Relaxed structures from a DFT study of cyclo[CH2CH2CHCHCH] adsorbed on Pt(111)

They can include metastable forms and reference structures, such as a clean host or a free molecule. Learned potentials proposed many of the starting structures, and made any amorphous part.

A slab (C5H7Pt76), relaxed in rev-vdW-DF2 with the first 38 atoms held:
88
Lattice="12.1874 0 0 -6.0937 10.5546 0 0 0 25" pbc="T T F"
Pt 0 0 6
Pt 4.811 0.555 6
Pt 9.622 1.111 6
Pt 2.245 1.667 6
Pt 7.056 2.222 6
Pt -0.321 2.777 6
Pt 4.49 3.333 6
Pt 9.301 3.889 6
Pt 1.924 4.444 6
Pt 6.735 5 6
Pt -0.641 5.555 6
Pt 4.169 6.111 6
Pt -3.207 6.666 6
Pt 1.604 7.222 6
Pt 6.414 7.777 6
Pt -0.962 8.333 6
Pt 3.849 8.888 6
Pt -3.528 9.444 6
Pt 1.283 9.999 6
Pt 3.207 0.37 8.283
Pt 8.018 0.926 8.283
Pt 0.641 1.481 8.283
Pt 5.452 2.037 8.283
Pt 10.263 2.592 8.283
Pt 2.886 3.148 8.283
Pt 7.697 3.703 8.283
Pt 0.321 4.259 8.283
Pt 5.132 4.814 8.283
Pt -2.245 5.37 8.283
Pt 2.566 5.925 8.283
Pt 7.377 6.481 8.283
Pt 0 7.036 8.283
Pt 4.811 7.592 8.283
Pt -2.566 8.147 8.283
Pt 2.245 8.703 8.283
Pt -5.132 9.258 8.283
Pt -0.321 9.814 8.283
Pt 4.49 10.369 8.283
Pt 1.606 0.182 10.535
Pt 6.417 0.738 10.535
Pt 11.23 1.296 10.529
Pt 3.848 1.851 10.539
Pt 8.669 2.413 10.538
Pt 6.087 3.52 10.536
Pt 8.344 5.182 10.539
Pt 5.766 6.292 10.528
Pt -4.159 7.952 10.535
Pt 5.448 9.064 10.535
Pt -1.919 9.62 10.528
Pt 2.888 10.184 10.54
Pt 1.29 2.973 10.559
Pt -1.263 4.096 10.571
Pt 3.499 4.627 10.58
Pt 0.975 5.739 10.574
Pt -1.579 6.826 10.574
Pt 3.179 7.401 10.581
Pt 0.651 8.504 10.559
Pt 4.818 0.57 12.831
Pt 9.625 1.116 12.832
Pt 2.253 1.647 12.831
Pt 7.066 2.235 12.828
Pt -0.33 2.744 12.809
Pt 4.504 3.334 12.833
Pt 9.315 3.899 12.833
Pt 6.755 5.004 12.829
Pt 4.2 6.114 12.815
Pt -3.195 6.668 12.834
Pt 6.423 7.782 12.829
Pt -0.98 8.369 12.811
Pt 3.86 8.897 12.834
Pt -3.526 9.441 12.83
Pt 1.288 10.029 12.831
Pt -6.085 10.546 12.829
Pt 1.938 4.402 12.986
Pt -0.577 5.563 12.98
Pt 1.605 7.271 12.98
C 0.344 5.674 14.904
C 1.379 4.595 15.015
C 1.109 6.959 15.012
H 1.006 3.608 15.316
H 0.523 7.837 15.312
H 3.521 4.819 15.495
H -0.582 5.569 15.496
H 3.25 7.219 15.484
C 2.36 6.684 15.846
C 2.534 5.146 15.851
H 2.428 4.748 16.877
H 2.172 7.056 16.87

A slab (C5H7Pt76), relaxed in rev-vdW-DF2 with the first 38 atoms held:
88
Lattice="12.1874 0 0 -6.0937 10.5546 0 0 0 25" pbc="T T F"
Pt 0 0 6
Pt 4.811 0.555 6
Pt 9.622 1.111 6
Pt 2.245 1.667 6
Pt 7.056 2.222 6
Pt -0.321 2.777 6
Pt 4.49 3.333 6
Pt 9.301 3.889 6
Pt 1.924 4.444 6
Pt 6.735 5 6
Pt -0.641 5.555 6
Pt 4.169 6.111 6
Pt -3.207 6.666 6
Pt 1.604 7.222 6
Pt 6.414 7.777 6
Pt -0.962 8.333 6
Pt 3.849 8.888 6
Pt -3.528 9.444 6
Pt 1.283 9.999 6
Pt 3.207 0.37 8.283
Pt 8.018 0.926 8.283
Pt 0.641 1.481 8.283
Pt 5.452 2.037 8.283
Pt 10.263 2.592 8.283
Pt 2.886 3.148 8.283
Pt 7.697 3.703 8.283
Pt 0.321 4.259 8.283
Pt 5.132 4.814 8.283
Pt -2.245 5.37 8.283
Pt 2.566 5.925 8.283
Pt 7.377 6.481 8.283
Pt 0 7.036 8.283
Pt 4.811 7.592 8.283
Pt -2.566 8.147 8.283
Pt 2.245 8.703 8.283
Pt -5.132 9.258 8.283
Pt -0.321 9.814 8.283
Pt 4.49 10.369 8.283
Pt 1.602 0.182 10.533
Pt 6.424 0.73 10.529
Pt 3.857 1.846 10.536
Pt 1.29 2.96 10.519
Pt 6.104 3.514 10.529
Pt 3.535 4.631 10.532
Pt 0.964 5.736 10.539
Pt 5.783 6.29 10.535
Pt -1.603 6.844 10.542
Pt 3.213 7.414 10.537
Pt -4.164 7.946 10.539
Pt 0.65 8.512 10.535
Pt 5.456 9.066 10.536
Pt -1.921 9.619 10.536
Pt 11.204 1.288 10.591
Pt 8.689 2.395 10.595
Pt -1.298 4.07 10.572
Pt 8.359 5.152 10.577
Pt 2.902 10.211 10.592
Pt 4.809 0.546 12.827
Pt 2.272 1.659 12.829
Pt 7.008 2.226 12.778
Pt -0.243 2.795 12.783
Pt 4.488 3.343 12.828
Pt 1.957 4.454 12.832
Pt 6.736 5.015 12.828
Pt -0.617 5.564 12.833
Pt 4.181 6.111 12.834
Pt -3.196 6.673 12.842
Pt 1.623 7.224 12.835
Pt 6.428 7.775 12.836
Pt -0.953 8.326 12.836
Pt 3.868 8.877 12.833
Pt -3.507 9.437 12.832
Pt 1.281 9.975 12.825
Pt -6.053 10.532 12.82
Pt 9.31 3.911 13.016
Pt 9.651 1.127 13.085
C 8.82 1.968 15.014
H 7.789 1.619 15.138
H -0.18 1.966 15.134
C 9.183 3.403 15.067
C 9.966 1.151 15.248
H 8.391 4.071 15.43
H -0.988 4.228 15.471
H 9.88 0.112 15.571
C -1.088 2.022 15.764
C -1.678 3.454 15.834
H -0.78 1.659 16.759
H -1.917 3.705 16.884
